Relaxed structures: bilayer Sb2Se2S

The layers stand free in vacuum.

One layer alone (1 S, 2 Sb and 2 Se atoms), relaxed in r2SCAN+rVV10:
5
Lattice="3.9766 0 0 -1.9883 3.4438 0 0 0 32.4" pbc="T T F"
Se 0 2.296 17.611
Sb 1.988 1.148 19.181
Se 0 0 21.087
Sb 0 2.296 22.998
S 1.988 1.148 24.368
